Relaxed surfaces of ZrSc5N4 (P2/m)

Miller indices refer to the conventional cell with roughly a = 5.6 Å, b = 3.2 Å, c = 7.9 Å, beta = 90.1°. A slab's termination, or an adsorbate's site, needn't be the most stable one. Unless it was free, the lattice is the bulk crystal's, which may come from another functional.

A (001) slab (8 N, 10 Sc and 2 Zr atoms), relaxed in r2SCAN+rVV10:
20
Lattice="3.2146 0 0 0 5.5745 0 0 0 27.907" pbc="T T F"
Sc 0 1.861 7.525
Sc 1.607 4.644 7.487
N 1.607 0.946 8.666
N 0 3.708 8.663
Sc 1.607 2.791 9.998
Zr 0 5.571 9.989
N 0 1.862 11.356
N 1.607 4.639 11.357
Sc 1.607 0.936 12.502
Sc 0 3.711 12.485
Sc 0 1.876 15.422
Sc 1.607 4.652 15.405
N 1.607 0.949 16.55
N 0 3.726 16.551
Zr 0 0.016 17.918
Sc 1.607 2.797 17.909
N 0 1.88 19.244
N 1.607 4.642 19.241
Sc 1.607 0.943 20.42
Sc 0 3.727 20.382

A (102) slab (16 N, 20 Sc and 4 Zr atoms), relaxed in r2SCAN+rVV10 with the first 16 atoms held:
40
Lattice="3.2146 0 0 0 13.6551 0 0 0 28.2029" pbc="T T F"
Sc 1.607 2.273 11.695
N 0 0.741 12.256
Sc 0 7.503 12.365
Sc 1.607 12.969 12.663
N 1.607 6.092 12.753
Zr 0 4.546 13.308
N 1.607 3.001 13.862
Sc 1.607 9.778 13.952
Sc 0 1.589 14.251
N 0 8.351 14.359
Sc 1.607 6.819 14.921
N 0 5.287 15.482
Sc 0 12.049 15.591
Sc 1.607 3.86 15.889
N 1.607 10.638 15.979
Zr 0 9.092 16.534
Sc 1.607 0.523 7.536
N 0 12.828 7.958
Sc 1.607 11.378 8.59
Sc 0 2.908 9.1
N 0 9.785 9.074
Sc 1.607 8.443 9.419
N 1.607 1.516 9.515
Zr 0 13.626 10.111
N 1.607 12.075 10.648
Sc 1.607 5.263 10.72
N 0 3.812 11.091
Sc 0 10.666 11.097
Sc 1.607 0.723 17.093
N 1.607 7.542 17.117
Sc 0 6.11 17.486
N 0 12.913 17.581
Sc 1.607 11.382 18.107
N 0 9.855 18.712
Sc 0 2.912 18.8
N 1.607 1.565 19.222
Sc 1.607 8.439 19.154
Zr 0 13.641 19.59
N 1.607 12.162 20.254
Sc 0 10.812 20.655

A (101) slab (12 N, 15 Sc and 3 Zr atoms), relaxed in r2SCAN+rVV10 with the first 10 atoms held:
30
Lattice="3.2146 0 0 0 9.6634 0 0 0 26.5702" pbc="T T F"
N 0 0.027 12.116
Sc 1.607 4.947 12.059
Sc 1.607 8.059 12.134
Sc 1.607 1.508 12.209
N 0 6.428 12.151
Sc 0 6.561 14.315
Zr 0 0 14.413
N 1.607 1.642 14.406
N 1.607 8.021 14.42
Sc 0 3.102 14.511
Sc 1.607 1.836 7.505
N 0 3.214 7.589
N 0 6.468 7.576
Sc 1.607 7.897 7.636
Sc 1.607 4.882 7.675
Sc 0 3.335 9.802
N 1.607 4.82 9.843
N 1.607 8.099 9.832
Zr 0 6.45 9.878
Sc 0 9.554 9.918
Sc 1.607 8.158 16.648
Sc 1.607 1.6 16.665
N 0 3.211 16.687
Sc 1.607 4.764 16.719
N 0 9.631 16.72
Zr 0 3.203 18.821
Sc 0 0.159 18.883
N 1.607 1.584 18.95
N 1.607 4.817 19.01
Sc 0 6.225 19.027

A (11-2) slab (20 N, 25 Sc and 5 Zr atoms), relaxed in r2SCAN+rVV10:
50
Lattice="6.435 0 0 -3.2003 9.6717 0 0 0 24.2693" pbc="T T F"
Sc 3.235 6.641 7.547
Sc 0.018 6.664 7.521
N 1.607 1.609 7.614
N 4.828 1.615 7.572
N -1.592 8.045 7.582
N 1.628 8.046 7.594
Zr -0.003 0.017 7.737
Sc 3.222 0.015 7.702
Sc 0.001 3.049 7.657
Sc 3.219 3.027 7.655
N 0.009 3.235 9.835
N 3.212 3.233 9.829
Sc -1.576 8.147 9.828
Sc 1.614 8.129 9.836
Sc 1.616 1.599 9.888
Zr 4.83 1.586 9.888
Sc 1.608 4.689 9.906
Sc 4.835 4.706 9.901
N 0.013 9.649 9.875
N -3.18 9.655 9.873
Sc 0.007 0.115 12.056
Sc 3.22 0.09 12.064
Sc 0.006 3.211 12.135
Zr 3.223 3.211 12.135
N -1.6 4.848 12.09
N 1.607 4.835 12.075
N 1.612 1.574 12.179
N 4.839 1.587 12.195
Sc 0.004 6.307 12.214
Sc 3.227 6.332 12.206
Sc 1.611 1.716 14.368
Sc 4.838 1.733 14.363
N 0.002 3.187 14.435
N 3.235 3.189 14.44
Zr 1.616 4.835 14.381
Sc 4.831 4.822 14.381
N -0.008 6.439 14.396
N 3.234 6.445 14.394
Sc -1.613 7.947 14.441
Sc 1.633 7.964 14.434
Zr 0.015 6.405 16.532
Sc 0.011 3.373 16.612
Sc 3.228 3.395 16.614
Sc 3.224 6.407 16.567
N 1.618 4.807 16.697
N 4.84 4.812 16.655
N -1.597 8.048 16.687
N 1.618 8.048 16.676
Sc 3.228 9.429 16.748
Sc 0.011 9.453 16.722
